Relaxed structures: I4/mcm Pt3Ge(112) on Fm-3m Cu(110)

2 cells of Pt3Ge(112) on 9 of Cu(110), with [1-10] along [1-1-4]; the film is strained by −3.0% and −4.1% in the plane and +7.1% along its normal. The learned potential PET-MAD placed the film on the substrate, for up to three pairs of terminations. DFT then relaxed up to 6 Å on each side of the interface, with the rest of the substrate held and the rest of the film rigid, and the same atoms of each slab alone.

The interface (90 Cu, 20 Ge and 60 Pt atoms), relaxed in r2SCAN+rVV10:
170
Lattice="2.5239 7.1388 0 -10.0957 3.5694 0 0 0 40.32" pbc="T T F"
Cu -3.782 1.783 6.779
Cu -1.258 1.783 6.779
Cu -8.83 5.352 6.779
Cu -6.306 5.352 6.779
Cu -3.782 5.352 6.779
Cu -1.258 5.352 6.779
Cu 1.266 5.352 6.779
Cu -6.306 8.921 6.779
Cu -3.782 8.921 6.779
Cu -10.092 3.568 7.914
Cu -7.568 3.568 7.914
Cu -5.044 3.568 7.914
Cu -2.52 3.568 7.914
Cu 0.004 3.568 7.914
Cu -7.568 7.137 7.914
Cu -5.044 7.137 7.914
Cu -2.52 7.137 7.914
Cu 0.004 7.137 7.914
Cu -3.781 1.785 9.211
Cu -1.257 1.785 9.211
Cu -8.829 5.354 9.211
Cu -6.305 5.354 9.211
Cu -3.781 5.354 9.211
Cu -1.257 5.354 9.211
Cu 1.267 5.354 9.211
Cu -6.305 8.924 9.211
Cu -3.781 8.924 9.211
Cu -10.094 3.569 10.446
Cu -7.57 3.569 10.446
Cu -5.046 3.569 10.446
Cu -2.523 3.569 10.446
Cu 0.001 3.569 10.446
Cu -7.57 7.139 10.446
Cu -5.046 7.139 10.446
Cu -2.523 7.139 10.446
Cu 0.001 7.139 10.446
Cu -3.786 1.785 11.684
Cu -1.262 1.785 11.684
Cu -8.834 5.354 11.684
Cu -6.31 5.354 11.684
Cu -3.786 5.354 11.684
Cu -1.262 5.354 11.684
Cu 1.262 5.354 11.684
Cu -6.31 8.924 11.684
Cu -3.786 8.923 11.684
Cu -7.574 3.567 12.942
Cu -5.049 3.561 12.95
Cu -2.527 3.565 12.933
Cu -0.002 3.573 12.95
Cu -7.576 7.14 12.948
Cu -0.002 0.001 12.96
Cu -5.055 7.137 12.95
Cu -2.53 7.139 12.951
Cu -0.001 7.14 12.952
Cu -3.789 1.77 14.21
Cu -1.253 1.772 14.225
Cu -8.843 5.353 14.218
Cu -6.313 5.351 14.211
Cu -3.804 5.362 14.216
Cu -1.274 5.366 14.192
Cu 1.258 5.366 14.227
Cu -6.32 8.922 14.201
Cu -3.799 8.911 14.22
Cu -7.572 3.561 15.434
Cu -2.535 3.564 15.392
Cu -7.597 7.145 15.448
Cu -5.047 3.548 15.46
Cu -0.022 3.586 15.46
Cu -5.081 7.142 15.485
Cu -2.547 7.141 15.477
Cu 0.008 7.138 15.48
Cu -7.561 10.697 15.515
Cu -3.799 1.694 16.745
Cu -8.864 5.367 16.724
Cu -6.326 5.353 16.717
Cu -3.817 5.383 16.737
Cu -1.291 5.425 16.688
Cu -6.318 8.913 16.728
Cu -1.27 1.757 16.759
Cu 1.248 5.384 16.785
Cu -3.797 8.864 16.758
Cu -2.567 3.586 17.739
Cu -7.634 3.517 17.871
Cu -5.007 3.49 17.909
Cu -0.155 3.697 17.924
Cu -7.528 7.202 17.912
Cu -2.493 7.044 18.095
Cu -5.034 7.087 18.063
Cu -0.034 7.122 18.053
Cu 2.487 7.133 18.103
Pt -6.27 5.137 19.328
Pt -8.987 5.632 19.281
Pt -1.652 2.018 19.412
Pt -3.729 8.909 19.369
Pt -3.517 5.08 19.462
Pt 1.152 5.275 19.477
Ge -3.98 2.392 20.075
Ge -7.864 3.434 20.293
Ge -1.223 4.717 20.267
Ge -7.361 7.205 20.447
Pt -0.495 7.077 20.726
Pt -0.104 0.302 20.773
Pt -4.973 6.915 20.773
Pt -2.725 8.048 21.826
Pt -1.405 2.926 22.045
Pt -3.884 3.959 21.999
Pt -6.554 4.546 22.098
Pt -8.831 6.017 22.069
Pt -8.032 8.814 22.189
Pt -5.244 9.166 22.251
Pt -1.672 5.578 22.801
Ge 1.018 7.639 22.821
Ge -4.152 6.239 23.069
Pt -6.445 6.921 23.359
Ge 0.27 4.29 23.522
Ge -5.784 2.7 23.577
Pt -9.219 3.821 23.614
Pt -3.452 1.86 23.706
Pt -3.705 4.472 24.849
Pt -6.418 4.743 24.937
Pt -8.731 6.149 24.935
Pt -0.011 6.678 24.859
Pt -2.725 7.156 24.892
Pt -7.784 8.874 24.931
Pt -1.352 3.059 24.967
Pt -5.063 8.57 24.973
Pt -0.278 0.71 26.145
Pt -5.326 2.495 26.145
Ge -3.055 1.693 26.213
Ge -8.103 3.478 26.213
Pt 0.15 4.576 26.62
Ge -2.121 5.378 26.554
Pt -4.897 6.361 26.62
Ge -7.169 7.163 26.554
Pt -1.449 2.641 27.874
Pt -3.795 4.045 27.877
Pt -6.497 4.426 27.874
Pt -8.843 5.829 27.877
Pt 0.114 7.089 27.875
Pt -2.589 7.468 27.875
Pt -4.934 8.873 27.875
Pt -7.637 9.253 27.875
Pt -1.502 5.191 29.071
Pt -6.55 6.976 29.071
Ge 0.83 4.398 29.269
Ge -4.218 6.183 29.269
Ge -0.789 0.833 29.503
Ge -5.837 2.618 29.503
Pt -3.567 1.848 29.673
Pt -8.615 3.633 29.673
Pt -1.156 2.998 30.618
Pt -6.204 4.782 30.618
Pt -3.496 4.387 30.795
Pt -8.543 6.171 30.795
Pt 0.064 6.6 30.799
Pt -4.984 8.385 30.799
Pt -2.6 7.005 31.209
Pt -7.647 8.79 31.209
Pt -0.365 0.682 32.024
Pt -5.413 2.466 32.024
Ge -3.28 1.327 32.221
Ge -8.328 3.111 32.221
Pt 0.162 4.55 32.506
Pt -4.886 6.335 32.506
Ge -2.101 5.209 32.819
Ge -7.149 6.994 32.819
Pt -1.683 2.689 33.293
Pt -6.731 4.474 33.293
Pt -4.022 4.037 33.594
Pt -9.07 5.821 33.594

The strained slab of I4/mcm Pt3Ge(112) alone (20 Ge and 60 Pt atoms), relaxed in r2SCAN+rVV10:
80
Lattice="2.5239 7.1388 0 -10.0957 3.5694 0 0 0 28" pbc="T T F"
Pt -1.144 2.972 6.833
Pt -6.191 4.76 6.834
Pt -3.5 4.31 7.039
Pt -8.548 6.094 7.039
Ge -3.052 1.804 7.69
Ge -8.097 3.586 7.691
Pt -0.268 0.685 7.886
Pt -5.319 2.471 7.886
Pt 0.312 4.633 8.228
Ge -1.871 5.625 8.159
Pt -4.733 6.421 8.224
Ge -6.919 7.408 8.161
Pt 0.018 7.134 9.275
Pt -5.03 8.919 9.282
Pt -2.659 7.515 9.538
Pt -7.708 9.298 9.539
Pt -1.658 2.705 9.624
Pt -6.705 4.49 9.625
Pt -4.011 4.072 9.763
Pt -9.058 5.856 9.762
Pt -1.633 5.193 10.746
Pt -6.681 6.977 10.747
Ge 0.654 4.449 10.844
Ge -4.393 6.234 10.842
Ge -0.91 0.895 11.128
Ge -5.956 2.682 11.13
Pt -3.669 1.845 11.287
Pt -8.719 3.63 11.287
Pt -1.401 3.01 12.522
Pt -3.756 4.421 12.549
Pt -6.449 4.795 12.522
Pt -8.804 6.206 12.549
Pt -0.046 6.719 12.477
Pt -2.757 7.108 12.508
Pt -5.094 8.505 12.477
Pt -7.805 8.893 12.509
Pt -0.295 0.692 13.749
Pt -5.343 2.477 13.749
Ge -3.072 1.675 13.817
Ge -8.12 3.46 13.817
Pt 0.133 4.559 14.224
Ge -2.139 5.36 14.158
Pt -4.915 6.343 14.224
Ge -7.187 7.145 14.158
Pt -1.466 2.623 15.479
Pt -3.812 4.027 15.481
Pt -6.514 4.408 15.479
Pt -8.86 5.811 15.481
Pt 0.097 7.071 15.479
Pt -2.606 7.45 15.48
Pt -4.951 8.855 15.479
Pt -7.654 9.235 15.48
Pt -1.52 5.173 16.675
Pt -6.568 6.958 16.675
Ge 0.812 4.38 16.873
Ge -4.236 6.165 16.873
Ge -0.806 0.815 17.107
Ge -5.854 2.6 17.107
Pt -3.584 1.83 17.277
Pt -8.632 3.615 17.277
Pt -1.173 2.98 18.222
Pt -6.221 4.764 18.222
Pt -3.513 4.369 18.399
Pt -8.561 6.154 18.399
Pt 0.047 6.582 18.403
Pt -5.001 8.367 18.403
Pt -2.617 6.987 18.813
Pt -7.665 8.772 18.813
Pt -0.383 0.664 19.628
Pt -5.431 2.449 19.628
Ge -3.298 1.309 19.826
Ge -8.345 3.093 19.826
Pt 0.145 4.532 20.11
Pt -4.903 6.317 20.11
Ge -2.119 5.191 20.424
Ge -7.166 6.976 20.424
Pt -1.7 2.671 20.897
Pt -6.748 4.456 20.897
Pt -4.039 4.019 21.198
Pt -9.087 5.803 21.198

The interface (90 Cu, 20 Ge and 60 Pt atoms), relaxed in r2SCAN+rVV10:
170
Lattice="2.5239 7.1388 0 -10.0957 3.5694 0 0 0 40.32" pbc="T T F"
Cu -3.782 1.783 6.615
Cu -1.258 1.783 6.615
Cu -8.83 5.352 6.615
Cu -6.306 5.352 6.615
Cu -3.782 5.352 6.615
Cu -1.258 5.352 6.615
Cu 1.266 5.352 6.615
Cu -6.306 8.921 6.615
Cu -3.782 8.921 6.615
Cu -10.092 3.568 7.751
Cu -7.568 3.568 7.751
Cu -5.044 3.568 7.751
Cu -2.52 3.568 7.751
Cu 0.004 3.568 7.751
Cu -7.568 7.137 7.751
Cu -5.044 7.137 7.751
Cu -2.52 7.137 7.751
Cu 0.004 7.137 7.751
Cu -3.781 1.785 9.048
Cu -1.257 1.785 9.048
Cu -8.829 5.354 9.048
Cu -6.305 5.354 9.048
Cu -3.781 5.354 9.048
Cu -1.257 5.354 9.048
Cu 1.267 5.354 9.048
Cu -6.305 8.924 9.048
Cu -3.781 8.924 9.048
Cu -10.094 3.569 10.283
Cu -7.57 3.569 10.283
Cu -5.046 3.569 10.283
Cu -2.523 3.569 10.283
Cu 0.001 3.569 10.283
Cu -7.57 7.139 10.283
Cu -5.046 7.139 10.283
Cu -2.523 7.139 10.283
Cu 0.001 7.139 10.283
Cu -3.786 1.785 11.521
Cu -1.262 1.785 11.521
Cu -8.834 5.354 11.521
Cu -6.31 5.354 11.521
Cu -3.786 5.354 11.521
Cu -1.262 5.354 11.521
Cu 1.262 5.354 11.521
Cu -6.31 8.924 11.521
Cu -3.786 8.923 11.521
Cu -10.088 3.575 12.778
Cu -7.569 3.573 12.791
Cu -5.05 3.57 12.791
Cu -2.527 3.576 12.778
Cu 0.005 3.571 12.777
Cu -7.567 7.142 12.789
Cu -5.041 7.138 12.801
Cu -2.525 7.143 12.781
Cu -0.001 7.148 12.791
Cu -1.261 1.794 14.029
Cu -1.256 5.364 14.038
Cu 1.268 5.371 14.029
Cu -6.296 8.914 14.041
Cu -3.785 1.792 14.056
Cu -8.822 5.37 14.055
Cu -6.301 5.366 14.058
Cu -3.783 5.357 14.061
Cu -3.784 8.921 14.065
Cu -10.058 3.591 15.263
Cu -7.557 3.577 15.294
Cu -5.054 3.571 15.307
Cu -2.522 3.584 15.282
Cu 0.009 3.593 15.274
Cu -7.573 7.145 15.313
Cu -2.515 7.142 15.277
Cu 0.008 7.164 15.321
Cu -5.029 7.114 15.354
Cu -1.235 1.813 16.504
Cu -1.218 5.389 16.55
Cu 1.304 5.407 16.513
Cu -6.285 8.872 16.538
Cu -3.777 1.826 16.589
Cu -3.789 5.318 16.616
Cu -8.827 5.404 16.616
Cu -6.322 5.387 16.581
Cu -3.809 8.865 16.623
Cu -7.711 3.511 17.704
Cu 0.138 3.735 17.724
Cu -2.465 7.097 17.7
Cu -7.566 10.674 17.703
Cu -5.168 3.529 17.779
Cu -2.393 3.61 17.778
Cu -7.51 7.226 17.863
Cu 0.047 7.223 17.91
Cu -5.022 7.107 18.021
Pt -0.913 1.95 19.027
Pt -6.609 5.2 19.149
Pt -3.807 1.949 19.291
Pt -3.795 4.984 19.361
Pt -1.049 5.358 19.433
Ge 1.61 5.59 19.414
Pt -4.106 9.285 19.501
Pt -9.022 3.8 20.009
Ge -2.818 7.212 19.981
Pt -8.835 6.865 20.068
Pt -5.3 6.907 20.704
Pt 0.481 7.389 20.669
Ge -2.837 3.308 21.165
Pt -5.398 3.859 21.375
Ge -7.443 5.26 21.502
Ge -5.797 9.084 21.466
Pt -0.645 2.355 21.679
Ge -1.072 6.136 21.98
Pt -8.189 8.928 21.997
Pt -3.186 7.299 22.332
Pt -9.161 3.922 22.99
Pt -4.09 2.123 23.167
Pt -3.171 4.711 23.207
Pt -6.82 2.506 23.294
Pt -5.578 6.027 23.298
Pt -0.482 4.355 23.435
Pt -8.25 6.554 23.374
Pt 0.689 7.768 23.367
Pt -6.609 8.471 24.46
Ge 1.232 5.699 24.644
Pt -1.63 6.706 24.578
Ge -3.96 7.488 24.685
Ge 0.191 1.9 24.887
Ge -4.822 3.79 24.889
Pt -2.066 2.809 25.023
Pt -7.114 4.593 25.023
Pt -4.38 1.7 26.28
Pt -9.427 3.485 26.28
Pt -0.459 4.74 26.278
Pt -3.166 5.121 26.279
Pt -5.507 6.525 26.278
Pt -8.213 6.905 26.279
Pt 0.485 7.437 26.278
Pt -4.563 9.222 26.278
Pt -0.433 2.229 27.535
Pt -5.481 4.014 27.535
Ge -2.703 3.033 27.603
Ge -7.751 4.817 27.603
Ge -1.113 6.486 27.944
Ge -6.161 8.271 27.944
Pt 1.701 5.491 28.004
Pt -3.346 7.276 28.004
Pt -0.52 4.402 29.266
Pt -5.568 6.186 29.266
Pt 0.657 7.736 29.267
Pt -4.391 9.521 29.267
Pt -4.185 2.084 29.355
Pt -9.233 3.868 29.355
Pt -3.259 4.702 29.358
Pt -8.307 6.486 29.358
Ge -0.435 2.23 30.42
Ge -5.483 4.015 30.42
Pt -1.639 6.673 30.386
Pt -6.687 8.458 30.386
Ge 1.076 5.714 30.807
Ge -3.972 7.499 30.807
Pt -2.591 2.989 31.489
Pt -7.639 4.774 31.489
Pt -0.683 4.784 32.31
Pt -3.244 5.575 32.326
Pt -5.731 6.569 32.31
Pt -8.292 7.36 32.326
Pt 0.288 7.534 32.319
Pt -2.198 8.53 32.332
Pt -4.76 9.319 32.319
Pt -7.246 10.315 32.332
Pt -0.179 2.138 32.744
Pt -5.227 3.922 32.744
Ge -1.519 6.623 33.757
Ge -6.567 8.407 33.757

The strained slab of I4/mcm Pt3Ge(112) alone (20 Ge and 60 Pt atoms), relaxed in r2SCAN+rVV10:
80
Lattice="2.5239 7.1388 0 -10.0957 3.5694 0 0 0 28" pbc="T T F"
Ge -3.648 7.454 6.488
Pt -1.389 6.653 6.553
Ge 1.537 5.619 7.005
Pt -7.2 4.693 7.263
Pt -5.443 6.572 7.87
Pt -4.494 9.265 7.87
Pt -4.369 1.683 8.01
Pt -3.105 5.251 8.011
Pt -9.41 3.488 8.105
Pt -8.159 7.019 8.105
Pt -0.506 4.706 8.19
Pt 0.519 7.613 8.19
Ge -2.573 3.055 8.908
Pt -5.242 4 9.092
Pt -0.341 2.267 9.328
Ge -6.139 8.331 9.462
Ge -7.485 4.789 9.615
Pt 1.691 5.564 9.839
Ge -1.093 6.547 9.765
Pt -3.378 7.356 9.797
Pt -4.186 2.161 10.912
Pt -6.944 2.523 10.893
Pt -3.265 4.766 10.913
Pt -5.637 6.216 10.892
Pt -9.292 3.895 11.008
Pt -8.325 6.624 11.004
Pt -1.885 0.702 11.086
Pt -0.557 4.452 11.086
Pt -6.655 8.513 12.219
Pt -1.712 6.766 12.254
Ge -3.978 7.568 12.289
Ge 1.174 5.748 12.378
Ge -4.849 3.859 12.604
Ge 0.179 2.084 12.652
Pt -2.081 2.881 12.711
Pt -7.129 4.666 12.711
Pt -4.395 1.772 13.969
Pt -9.443 3.557 13.969
Pt -0.474 4.812 13.966
Pt -3.181 5.193 13.967
Pt -5.522 6.597 13.966
Pt -8.228 6.978 13.967
Pt 0.47 7.509 13.966
Pt -4.578 9.294 13.966
Pt -0.448 2.302 15.224
Pt -5.496 4.087 15.224
Ge -2.718 3.105 15.291
Ge -7.766 4.89 15.291
Ge -1.128 6.558 15.632
Ge -6.176 8.343 15.632
Pt 1.686 5.564 15.692
Pt -3.362 7.348 15.692
Pt -1.882 0.669 16.955
Pt -4.2 2.156 17.044
Pt -6.93 2.454 16.955
Pt -9.248 3.941 17.044
Pt -0.535 4.474 16.954
Pt -3.274 4.774 17.047
Pt -5.583 6.259 16.954
Pt -8.322 6.559 17.047
Ge -0.45 2.303 18.108
Ge -5.498 4.087 18.108
Pt -1.654 6.746 18.075
Pt -6.702 8.53 18.075
Ge 1.061 5.786 18.495
Ge -3.987 7.571 18.495
Pt -2.606 3.061 19.177
Pt -7.654 4.846 19.177
Pt -0.698 4.856 19.998
Pt -3.259 5.648 20.014
Pt -5.746 6.641 19.998
Pt -8.307 7.432 20.014
Pt 0.273 7.607 20.007
Pt -2.213 8.602 20.02
Pt -4.775 9.391 20.007
Pt -7.261 10.387 20.02
Pt -0.194 2.21 20.432
Pt -5.242 3.995 20.432
Ge -1.534 6.695 21.445
Ge -6.582 8.48 21.445

The interface (90 Cu, 20 Ge and 60 Pt atoms), relaxed in r2SCAN+rVV10:
170
Lattice="2.5239 7.1388 0 -10.0957 3.5694 0 0 0 40.32" pbc="T T F"
Cu -3.782 1.783 6.806
Cu -1.258 1.783 6.806
Cu -8.83 5.352 6.806
Cu -6.306 5.352 6.806
Cu -3.782 5.352 6.806
Cu -1.258 5.352 6.806
Cu 1.266 5.352 6.806
Cu -6.306 8.921 6.806
Cu -3.782 8.921 6.806
Cu -10.092 3.568 7.941
Cu -7.568 3.568 7.941
Cu -5.044 3.568 7.941
Cu -2.52 3.568 7.941
Cu 0.004 3.568 7.941
Cu -7.568 7.137 7.941
Cu -5.044 7.137 7.941
Cu -2.52 7.137 7.941
Cu 0.004 7.137 7.941
Cu -3.781 1.785 9.238
Cu -1.257 1.785 9.238
Cu -8.829 5.354 9.238
Cu -6.305 5.354 9.238
Cu -3.781 5.354 9.238
Cu -1.257 5.354 9.238
Cu 1.267 5.354 9.238
Cu -6.305 8.924 9.238
Cu -3.781 8.924 9.238
Cu -10.094 3.569 10.473
Cu -7.57 3.569 10.473
Cu -5.046 3.569 10.473
Cu -2.523 3.569 10.473
Cu 0.001 3.569 10.473
Cu -7.57 7.139 10.473
Cu -5.046 7.139 10.473
Cu -2.523 7.139 10.473
Cu 0.001 7.139 10.473
Cu -3.786 1.785 11.712
Cu -1.262 1.785 11.712
Cu -8.834 5.354 11.712
Cu -6.31 5.354 11.712
Cu -3.786 5.354 11.712
Cu -1.262 5.354 11.712
Cu 1.262 5.354 11.712
Cu -6.31 8.924 11.712
Cu -3.786 8.923 11.712
Cu 0 0.006 12.981
Cu -7.579 3.582 12.972
Cu -5.056 3.576 12.991
Cu -2.53 3.577 12.966
Cu 0.004 3.574 12.974
Cu -7.568 7.137 12.986
Cu -5.049 7.13 12.978
Cu -2.532 7.135 12.977
Cu 0.002 7.138 12.957
Cu -3.796 1.793 14.2
Cu -1.264 1.817 14.233
Cu -1.261 5.346 14.221
Cu -8.836 5.368 14.243
Cu 1.278 5.358 14.232
Cu -6.305 8.93 14.239
Cu -3.803 8.929 14.222
Cu -3.798 5.337 14.258
Cu -6.316 5.355 14.259
Cu 0.003 7.139 15.415
Cu -0.008 0.043 15.492
Cu -7.58 3.592 15.491
Cu -5.071 3.564 15.546
Cu -2.536 3.59 15.496
Cu 0.015 3.592 15.492
Cu -5.059 7.117 15.489
Cu -2.546 7.112 15.473
Cu -7.564 7.16 15.524
Cu -3.781 1.772 16.631
Cu -1.252 1.836 16.745
Cu -1.288 5.347 16.735
Cu -3.825 8.909 16.686
Cu -6.343 8.982 16.737
Cu -6.291 5.346 16.808
Cu -3.822 5.302 16.836
Cu -8.795 5.411 16.776
Cu 1.248 5.392 16.753
Cu -0.048 7.23 17.83
Cu 0.009 0.088 18
Cu -2.569 3.502 18.031
Cu -7.536 3.593 17.985
Cu 0.029 3.61 18.002
Cu -5.089 7.223 17.964
Cu -2.564 7.16 17.951
Cu -7.558 7.243 18.051
Cu -5.002 2.974 18.271
Ge -4.785 5.149 19.162
Ge -8.646 5.458 19.332
Pt -1.248 5.361 19.368
Pt -6.279 9.025 19.432
Pt -1.238 1.94 19.573
Ge -3.798 8.488 19.696
Ge 1.038 6.561 19.784
Pt -1.306 8.087 20.024
Pt -6.536 3.683 20.413
Pt -3.505 3.5 20.526
Pt 1.156 4.212 20.465
Pt -6.466 6.47 20.465
Pt -3.469 6.296 20.918
Pt -9.418 3.986 21.158
Ge -1.333 3.969 21.441
Ge -6.912 8.672 21.9
Pt -4.502 8.52 22.122
Pt 0.763 6.602 22.178
Ge -1.498 7.423 22.348
Ge -7.47 5.272 22.396
Pt -4.934 4.572 22.523
Pt 0.303 2.667 22.643
Pt -0.978 5.013 23.693
Pt -2.083 1.623 23.832
Pt -4.774 2.077 23.765
Pt -3.277 6.444 23.759
Pt -5.977 6.845 23.802
Pt -7.137 3.381 23.89
Pt -9.807 3.783 23.905
Pt -8.3 8.219 23.854
Pt -3.177 3.943 24.982
Ge -0.402 2.954 25.112
Ge -5.45 4.738 25.112
Pt -8.212 5.729 25.079
Ge 1.188 6.407 25.453
Pt -1.083 7.211 25.519
Ge -3.86 8.191 25.453
Pt -6.131 8.996 25.519
Pt -2 2.003 26.774
Pt -4.706 2.384 26.774
Pt -7.047 3.788 26.774
Pt -9.754 4.169 26.774
Pt -1.055 4.7 26.773
Pt -3.396 6.102 26.776
Pt -6.103 6.485 26.773
Pt -8.444 7.887 26.776
Pt 0.55 6.632 28.031
Ge -1.688 7.421 28.034
Pt -4.498 8.416 28.031
Ge -6.736 9.205 28.034
Pt 0.172 2.75 28.491
Ge -2.6 3.726 28.468
Pt -4.875 4.535 28.491
Ge -7.647 5.51 28.468
Pt -4.807 2.01 29.658
Pt -9.854 3.795 29.658
Pt -3.236 6.456 29.66
Pt -8.284 8.241 29.66
Pt -2.086 1.677 29.806
Pt -7.134 3.462 29.806
Pt -0.914 5.003 29.798
Pt -5.961 6.788 29.798
Pt -3.318 3.987 30.957
Pt -8.366 5.772 30.957
Ge 0.938 6.495 31.184
Ge -4.11 8.28 31.184
Ge -0.533 3.002 31.464
Ge -5.581 4.786 31.464
Pt -1.361 7.305 31.559
Pt -6.409 9.09 31.559
Pt -0.043 0.751 32.522
Pt -5.091 2.535 32.522
Pt 1.262 4.442 32.528
Pt -3.786 6.227 32.528
Pt -2.416 2.147 32.761
Pt -7.463 3.932 32.761
Pt -1.465 4.847 32.766
Pt -6.513 6.631 32.766
Pt 0.293 6.726 33.592
Pt -4.754 8.511 33.592

The strained slab of I4/mcm Pt3Ge(112) alone (20 Ge and 60 Pt atoms), relaxed in r2SCAN+rVV10:
80
Lattice="2.5239 7.1388 0 -10.0957 3.5694 0 0 0 28" pbc="T T F"
Ge 0.03 2.827 6.966
Ge -5.019 4.613 6.964
Ge 1.172 6.44 6.977
Ge -3.874 8.224 6.976
Pt -1.139 7.256 7.225
Pt -6.185 9.04 7.227
Pt -4.7 2.451 8.125
Pt -9.749 4.233 8.131
Pt -3.413 6.093 8.125
Pt -8.46 7.881 8.131
Pt -2.011 2.022 8.166
Pt -7.059 3.807 8.167
Pt -1.052 4.737 8.165
Pt -6.101 6.521 8.169
Pt 0.627 6.631 9.562
Pt -4.412 8.413 9.56
Ge -1.644 7.436 9.687
Ge -6.686 9.217 9.687
Ge -2.626 3.767 9.802
Ge -7.674 5.55 9.805
Pt 0.153 2.783 9.895
Pt -4.895 4.568 9.895
Pt -2.147 1.719 11.221
Pt -4.851 2.1 11.237
Pt -7.195 3.501 11.22
Pt -9.9 3.883 11.233
Pt -0.966 5.056 11.222
Pt -3.308 6.459 11.236
Pt -6.013 6.842 11.221
Pt -8.356 8.245 11.233
Ge -0.446 2.994 12.541
Pt -3.231 3.979 12.488
Ge -5.494 4.778 12.541
Pt -8.28 5.764 12.487
Ge 1.144 6.447 12.882
Pt -1.127 7.251 12.947
Ge -3.904 8.231 12.882
Pt -6.175 9.036 12.947
Pt -2.043 2.044 14.203
Pt -4.75 2.424 14.203
Pt -7.091 3.828 14.203
Pt -9.798 4.209 14.203
Pt -1.099 4.74 14.202
Pt -3.44 6.142 14.205
Pt -6.147 6.525 14.202
Pt -8.488 7.927 14.205
Pt 0.506 6.672 15.46
Ge -1.732 7.461 15.462
Pt -4.542 8.456 15.46
Ge -6.78 9.246 15.462
Pt 0.128 2.791 15.919
Ge -2.643 3.766 15.897
Pt -4.919 4.575 15.919
Ge -7.691 5.55 15.897
Pt -4.851 2.05 17.087
Pt -9.898 3.835 17.087
Pt -3.28 6.497 17.089
Pt -8.328 8.281 17.089
Pt -2.13 1.718 17.234
Pt -7.178 3.502 17.234
Pt -0.958 5.044 17.227
Pt -6.005 6.828 17.227
Pt -3.362 4.027 18.386
Pt -8.41 5.812 18.386
Ge 0.894 6.536 18.612
Ge -4.154 8.32 18.612
Ge -0.577 3.042 18.893
Ge -5.625 4.827 18.893
Pt -1.405 7.345 18.987
Pt -6.453 9.13 18.987
Pt -0.087 0.791 19.951
Pt -5.135 2.576 19.951
Pt 1.218 4.482 19.956
Pt -3.83 6.267 19.956
Pt -2.46 2.188 20.189
Pt -7.507 3.972 20.189
Pt -1.509 4.887 20.194
Pt -6.557 6.671 20.194
Pt 0.25 6.766 21.02
Pt -4.798 8.551 21.02
